Relaxed crystal structures

Ti2O3 (P-4m2), relaxed in r2SCAN+rVV10:
{"group": "P-4m2", "cell": {"a": 2.869, "c": 5.538}, "sites": [["Ti", "2g", 0, 0.5, 0.2464], ["O", "2g", 0, 0.5, 0.8622], ["O", "1c", 0.5, 0.5, 0.5]]}

Ti2O3 (P-4m2), relaxed in PBEsol:
{"group": "P-4m2", "cell": {"a": 2.861, "c": 5.498}, "sites": [["Ti", "2g", 0, 0.5, 0.2476], ["O", "2g", 0, 0.5, 0.8621], ["O", "1c", 0.5, 0.5, 0.5]]}

Ti2O3 (Cmcm), relaxed in r2SCAN+rVV10:
{"group": "Cmcm", "cell": {"a": 2.879, "b": 9.531, "c": 6.874}, "sites": [["Ti", "4a", 0, 0, 0], ["Ti", "4c", 0, 0.2386, 0.25], ["O", "4c", 0, 0.8944, 0.25], ["O", "8f", 0, 0.6434, 0.4327]]}

Ti3O5 (C2/m), relaxed in r2SCAN+rVV10:
{"group": "I2/m", "cell": {"a": 6.724, "b": 4.011, "c": 6.262, "beta": 91.23}, "sites": [["Ti", "2a", 0, 0, 0], ["Ti", "4i", 0.2941, 0.5, 0.9316], ["O", "2b", 0, 0.5, 0], ["O", "4i", 0.282, 0, 0.895], ["O", "4i", 0.0727, 0, 0.3058]]}

Ti2O3 (C2/m), relaxed in r2SCAN+rVV10:
{"group": "C2/m", "cell": {"a": 9.393, "b": 3.984, "c": 6, "beta": 110.98}, "sites": [["Ti", "4i", 0.3135, 0, 0.9003], ["Ti", "4i", 0.4926, 0.5, 0.7154], ["O", "4i", 0.342, 0.5, 0.9215], ["O", "4i", 0.4952, 0, 0.7753], ["O", "4i", 0.662, 0.5, 0.5928]]}

Ti4O7 (C2/m), relaxed in r2SCAN+rVV10:
{"group": "C2/m", "cell": {"a": 9.753, "b": 3.774, "c": 6.512, "beta": 96.48}, "sites": [["Ti", "4i", 0.1856, 0, 0.1577], ["Ti", "4i", 0.4271, 0.5, 0.3028], ["O", "2a", 0, 0, 0], ["O", "4i", 0.2276, 0.5, 0.1341], ["O", "4i", 0.3897, 0, 0.2745], ["O", "4i", 0.6228, 0.5, 0.4168]]}

Ti2O3 (Immm), relaxed in r2SCAN+rVV10:
{"group": "Immm", "cell": {"a": 2.953, "b": 3.941, "c": 8.953}, "sites": [["Ti", "4i", 0, 0, 0.1511], ["O", "4j", 0.5, 0, 0.3182], ["O", "2b", 0, 0.5, 0.5]]}

Ti3O5 (Immm), relaxed in r2SCAN+rVV10:
{"group": "Immm", "cell": {"a": 2.982, "b": 3.727, "c": 15.282}, "sites": [["Ti", "2a", 0, 0, 0], ["Ti", "4i", 0, 0, 0.1814], ["O", "2d", 0.5, 0, 0.5], ["O", "4j", 0.5, 0, 0.0964], ["O", "4j", 0.5, 0, 0.282]]}

Ti4O7 (C2/m), relaxed in r2SCAN+rVV10:
{"group": "C2/m", "cell": {"a": 9.111, "b": 4.014, "c": 6.558, "beta": 103.49}, "sites": [["Ti", "4i", 0.2011, 0, 0.1195], ["Ti", "4i", 0.1227, 0.5, 0.3961], ["O", "2a", 0, 0, 0], ["O", "4i", 0.2104, 0.5, 0.1379], ["O", "4i", 0.16, 0, 0.4103], ["O", "4i", 0.0819, 0.5, 0.6844]]}

Ti3O5 (C2/m), relaxed in r2SCAN+rVV10:
{"group": "C2/m", "cell": {"a": 9.905, "b": 2.992, "c": 7.295, "beta": 124.22}, "sites": [["Ti", "4i", 0.0875, 0, 0.9098], ["Ti", "2d", 0, 0.5, 0.5], ["O", "2b", 0, 0.5, 0], ["O", "4i", 0.1885, 0.5, 0.8196], ["O", "4i", 0.0768, 0, 0.4033]]}

TiO (C2/m), relaxed in r2SCAN+rVV10:
{"group": "C2/m", "cell": {"a": 9.276, "b": 4.12, "c": 5.829, "beta": 107.56}, "sites": [["Ti", "2c", 0, 0, 0.5], ["Ti", "4i", 0.1586, 0.5, 0.8215], ["Ti", "4i", 0.3552, 0, 0.6718], ["O", "2b", 0, 0.5, 0], ["O", "4i", 0.1766, 0, 0.831], ["O", "4i", 0.3263, 0.5, 0.6534]]}

Ti4O7 (C2/m), relaxed in r2SCAN+U:
{"group": "C2/m", "cell": {"a": 9.88, "b": 3.79, "c": 6.612, "beta": 95.32}, "sites": [["Ti", "4i", 0.185, 0, 0.1615], ["Ti", "4i", 0.4228, 0.5, 0.2961], ["O", "2a", 0, 0, 0], ["O", "4i", 0.224, 0.5, 0.1286], ["O", "4i", 0.3799, 0, 0.275], ["O", "4i", 0.617, 0.5, 0.4089]]}
